Relaxed crystal structures

FeScRuO5 (I4/mmm), relaxed in r2SCAN+U:
{"group": "I4/mmm", "cell": {"a": 5.075, "c": 15.697}, "sites": [["Fe", "4e", 0, 0, 0.1154], ["Sc", "4e", 0, 0, 0.3817], ["Ru", "4d", 0, 0.5, 0.25], ["O", "2a", 0, 0, 0], ["O", "2b", 0, 0, 0.5], ["O", "16m", 0.2435, 0.2435, 0.1745]]}

FeScRuO5 (Pmc21), relaxed in r2SCAN+U:
{"group": "Pmc2_1", "cell": {"a": 5.659, "b": 7.415, "c": 8.303}, "sites": [["Fe", "2a", 0, 0.1268, 0], ["Fe", "2a", 0, 0.3321, 0.3059], ["Sc", "2b", 0.5, 0.064, 0.2885], ["Sc", "2b", 0.5, 0.362, 0.9823], ["Ru", "4c", 0.2387, 0.278, 0.6342], ["O", "2a", 0, 0.1314, 0.4958], ["O", "2a", 0, 0.4303, 0.7275], ["O", "2b", 0.5, 0.1104, 0.5549], ["O", "2b", 0.5, 0.4259, 0.7218], ["O", "4c", 0.2442, 0.2153, 0.1614], ["O", "4c", 0.2531, 0.4253, 0.4504], ["O", "4c", 0.2626, 0.1496, 0.8485]]}

FeScRuO5 (P-1), relaxed in r2SCAN+U:
{"group": "P-1", "cell": {"a": 5.721, "b": 5.25, "c": 7.266, "alpha": 89.38, "beta": 108.26, "gamma": 118.69}, "sites": [["Sc", "1a", 0, 0, 0], ["Sc", "1b", 0, 0, 0.5], ["Ru", "2i", 0.2382, 0.6226, 0.2135], ["Fe", "2i", 0.2814, 0.6345, 0.7121], ["O", "2i", 0.8381, 0.2685, 0.0645], ["O", "2i", 0.8289, 0.5679, 0.5557], ["O", "2i", 0.3826, 0.3641, 0.1603], ["O", "2i", 0.4024, 0.0425, 0.6669], ["O", "2i", 0.0006, 0.7958, 0.2535]]}

FeScRuO5 (P2/m), relaxed in r2SCAN+U:
{"group": "P2/m", "cell": {"a": 10.553, "b": 3.178, "c": 11.65, "beta": 100.27}, "sites": [["Ru", "1a", 0, 0, 0], ["Ru", "1c", 0, 0, 0.5], ["Ru", "2n", 0.695, 0.5, 0.4139], ["Sc", "2n", 0.3032, 0.5, 0.0817], ["Sc", "2m", 0.3866, 0, 0.3323], ["Fe", "2m", 0.6098, 0, 0.1554], ["Fe", "2n", 0.0798, 0.5, 0.2656], ["O", "2m", 0.4287, 0, 0.1545], ["O", "2n", 0.2584, 0.5, 0.2586], ["O", "2m", 0.1846, 0, 0.0353], ["O", "2n", 0.5105, 0.5, 0.3685], ["O", "2m", 0.7052, 0, 0.3084], ["O", "2n", 0.9989, 0.5, 0.1083], ["O", "2n", 0.6384, 0.5, 0.0806], ["O", "2m", 0.3135, 0, 0.4833], ["O", "2m", 0.0375, 0, 0.3372], ["O", "2n", 0.8848, 0.5, 0.462]]}

FeScRuO5 (P21/c), relaxed in r2SCAN+U:
{"group": "P2_1/c", "cell": {"a": 6.278, "b": 8.275, "c": 10.495, "beta": 126.11}, "sites": [["Fe", "4e", 0.2252, 0.2361, 0.2442], ["Sc", "4e", 0.3742, 0.644, 0.8707], ["Ru", "4e", 0.2518, 0.0014, 0.0047], ["O", "4e", 0.1249, 0.5761, 0.6312], ["O", "4e", 0.1444, 0.7117, 0.3957], ["O", "4e", 0.3245, 0.0912, 0.4018], ["O", "4e", 0.3644, 0.075, 0.8699], ["O", "4e", 0.3756, 0.1966, 0.1353]]}

FeScRuO5 (Cmc21), relaxed in r2SCAN+U:
{"group": "Cmc2_1", "cell": {"a": 3.799, "b": 10.084, "c": 10.166}, "sites": [["Sc", "4a", 0, 0.1971, 0.25], ["Ru", "4a", 0, 0.1318, 0.5568], ["Fe", "4a", 0, 0.1349, 0.9362], ["O", "4a", 0, 0.7789, 0.2502], ["O", "4a", 0, 0.0523, 0.1153], ["O", "4a", 0, 0.0478, 0.3858], ["O", "4a", 0, 0.3288, 0.0672], ["O", "4a", 0, 0.3059, 0.4414]]}

FeScRuO5 (C2/m), relaxed in r2SCAN+U:
{"group": "C2/m", "cell": {"a": 18.192, "b": 3.153, "c": 6.342, "beta": 99.75}, "sites": [["Ru", "2a", 0, 0, 0], ["Ru", "2d", 0, 0.5, 0.5], ["Sc", "4i", 0.6829, 0, 0.0952], ["Fe", "4i", 0.1687, 0, 0.5792], ["O", "4i", 0.1951, 0, 0.8839], ["O", "4i", 0.208, 0, 0.3208], ["O", "4i", 0.5689, 0, 0.0388], ["O", "4i", 0.6098, 0, 0.5394], ["O", "4i", -0.0026, 0, 0.3067]]}

FeScRuO5 (C2/m), relaxed in r2SCAN+U:
{"group": "C2/m", "cell": {"a": 55.792, "b": 3.161, "c": 6.246, "beta": 93.47}, "sites": [["Ru", "2b", 0, 0.5, 0], ["Ru", "2c", 0, 0, 0.5], ["Ru", "4i", 0.0577, 0, 0.0306], ["Ru", "4i", 0.5559, 0, 0.5293], ["Sc", "4i", 0.6178, 0, 0.0531], ["Sc", "4i", 0.1613, 0, 0.3383], ["Sc", "4i", 0.2287, 0, 0.8535], ["Fe", "4i", 0.1096, 0, 0.5599], ["Fe", "4i", 0.6727, 0, 0.8376], ["Fe", "4i", 0.7169, 0, 0.3576], ["O", "4i", 0.0001, 0, 0.1923], ["O", "4i", 0.5217, 0, 0.5124], ["O", "4i", 0.5353, 0, 0.0177], ["O", "4i", 0.0564, 0, 0.3376], ["O", "4i", 0.0568, 0, 0.7218], ["O", "4i", 0.5801, 0, 0.0437], ["O", "4i", 0.5916, 0, 0.5444], ["O", "4i", 0.1229, 0, 0.2865], ["O", "4i", 0.1214, 0, 0.8451], ["O", "4i", 0.6573, 0, 0.1044], ["O", "4i", 0.6587, 0, 0.5541], ["O", "4i", 0.1987, 0, 0.3425], ["O", "4i", 0.1911, 0, 0.8518], ["O", "4i", 0.7327, 0, 0.0924], ["O", "4i", 0.7305, 0, 0.6414]]}

FeScRuO5 (Cc), relaxed in r2SCAN+U:
{"group": "Cc", "cell": {"a": 10.45, "b": 5.144, "c": 7.151, "beta": 112.17}, "sites": [["Ru", "4a", 0, 0.0015, 0], ["Sc", "4a", 0.1328, 0.4985, 0.2271], ["Fe", "4a", 0.8651, 0.5061, 0.7671], ["O", "4a", 0.9161, 0.3429, 0.0426], ["O", "4a", 0.0792, 0.6664, 0.9457], ["O", "4a", 0.1841, 0.1393, 0.144], ["O", "4a", 0.8227, 0.8457, 0.8505], ["O", "4a", 0.9962, 0.8085, 0.2494]]}

FeScRuO5 (P21/c), relaxed in r2SCAN+U:
{"group": "P2_1/c", "cell": {"a": 10.508, "b": 5.119, "c": 7.141, "beta": 112.44}, "sites": [["Ru", "4e", 0.7403, 0.7544, 0.005], ["Sc", "4e", 0.8814, 0.2542, 0.2398], ["Fe", "4e", 0.6129, 0.2607, 0.7739], ["O", "4e", 0.6614, 0.0951, 0.0493], ["O", "4e", 0.8234, 0.4181, 0.9537], ["O", "4e", 0.9248, 0.8966, 0.1471], ["O", "4e", 0.5615, 0.6018, 0.8509], ["O", "4e", 0.7404, 0.5603, 0.2552]]}

FeScRuO5 (P21/c), relaxed in r2SCAN+U:
{"group": "P2_1/c", "cell": {"a": 9.357, "b": 5.166, "c": 7.435, "beta": 108.86}, "sites": [["Fe", "4e", 0.0153, 0.2575, 0.107], ["Sc", "4e", 0.2834, 0.2542, 0.4746], ["Ru", "4e", 0.3514, 0.7518, 0.6998], ["O", "4e", 0.0528, 0.1066, 0.3579], ["O", "4e", 0.1568, 0.5588, 0.5521], ["O", "4e", 0.2392, 0.0858, 0.7128], ["O", "4e", 0.3512, 0.6173, 0.949], ["O", "4e", 0.4616, 0.0636, 0.1698]]}

FeScTiO5 (P21/c), relaxed in r2SCAN+U:
{"group": "P2_1/c", "cell": {"a": 9.366, "b": 5.129, "c": 7.478, "beta": 109.64}, "sites": [["Fe", "4e", 0.0138, 0.2521, 0.1046], ["Sc", "4e", 0.2824, 0.2492, 0.4749], ["Ti", "4e", 0.3535, 0.7492, 0.7215], ["O", "4e", 0.0517, 0.1061, 0.3581], ["O", "4e", 0.1584, 0.5528, 0.5578], ["O", "4e", 0.2423, 0.0722, 0.7165], ["O", "4e", 0.3479, 0.6265, 0.9504], ["O", "4e", 0.4581, 0.0658, 0.1742]]}

FeScTiO5 (P21/c), relaxed in r2SCAN+U:
{"group": "P2_1/c", "cell": {"a": 10.463, "b": 5.074, "c": 7.128, "beta": 112.07}, "sites": [["Ti", "4e", 0.7412, 0.7544, 0.0114], ["Sc", "4e", 0.8836, 0.257, 0.2474], ["Fe", "4e", 0.6119, 0.2599, 0.7783], ["O", "4e", 0.664, 0.0865, 0.0549], ["O", "4e", 0.8228, 0.4279, 0.9584], ["O", "4e", 0.9239, 0.9038, 0.1465], ["O", "4e", 0.562, 0.6002, 0.8491], ["O", "4e", 0.7408, 0.5669, 0.2536]]}

FeScRuO5 (C2/m), relaxed in r2SCAN+U:
{"group": "C2/m", "cell": {"a": 12.76, "b": 3.144, "c": 10.227, "beta": 94.92}, "sites": [["Sc", "4i", 0.3295, 0, 0.1122], ["Fe", "4i", 0.0726, 0, 0.1685], ["Ru", "4i", 0.7436, 0, 0.4004], ["O", "4i", 0.1645, 0, 0.0312], ["O", "4i", 0.8044, 0, 0.2307], ["O", "4i", 0.1592, 0, 0.3274], ["O", "4i", 0.4946, 0, 0.1529], ["O", "4i", 0.3419, 0, 0.4519]]}

FeScTiO5 (P-1), relaxed in r2SCAN+U:
{"group": "P-1", "cell": {"a": 3.1, "b": 6.294, "c": 28.102, "alpha": 93.45, "beta": 93.1, "gamma": 90.02}, "sites": [["Fe", "2i", 0.1105, 0.0604, 0.2205], ["Fe", "2i", 0.2812, 0.1416, 0.5649], ["Fe", "2i", 0.3255, 0.6624, 0.6551], ["Sc", "2i", 0.1633, 0.8388, 0.3232], ["Sc", "2i", 0.2292, 0.3545, 0.4575], ["Sc", "2i", 0.3795, 0.4462, 0.7633], ["Ti", "1a", 0, 0, 0], ["Ti", "1e", 0.5, 0.5, 0], ["Ti", "2i", 0.1185, 0.531, 0.1168], ["Ti", "2i", 0.4361, 0.9704, 0.8872], ["O", "2i", 0.0001, 0.6957, 0.0002], ["O", "2i", 0.0594, 0.2244, 0.115], ["O", "2i", 0.059, 0.8363, 0.1144], ["O", "2i", 0.1235, 0.3438, 0.2447], ["O", "2i", 0.1253, 0.7874, 0.2467], ["O", "2i", 0.1929, 0.3515, 0.3826], ["O", "2i", 0.2003, 0.8434, 0.3977], ["O", "2i", 0.267, 0.4074, 0.5344], ["O", "2i", 0.2685, 0.8591, 0.5382], ["O", "2i", 0.339, 0.9447, 0.6826], ["O", "2i", 0.3411, 0.3951, 0.6848], ["O", "2i", 0.4076, 0.9544, 0.8166], ["O", "2i", 0.4161, 0.4557, 0.8383], ["O", "2i", 0.4651, 0.4823, 0.9301], ["O", "2i", 0.4778, 0.9875, 0.9556]]}

FeScRuO5 (P21/c), relaxed in r2SCAN+U:
{"group": "P2_1/c", "cell": {"a": 12.209, "b": 5.033, "c": 5.359, "beta": 92.63}, "sites": [["Fe", "4e", 0.081, 0.0019, 0.3136], ["Sc", "4e", 0.2352, 0.0282, 0.7742], ["Ru", "4e", 0.4102, 0.0026, 0.3689], ["O", "4e", 0.0667, 0.6551, 0.1668], ["O", "4e", 0.1407, 0.1982, 0.0424], ["O", "4e", 0.2602, 0.6425, 0.9093], ["O", "4e", 0.3511, 0.1938, 0.0629], ["O", "4e", 0.4501, 0.6819, 0.1883]]}
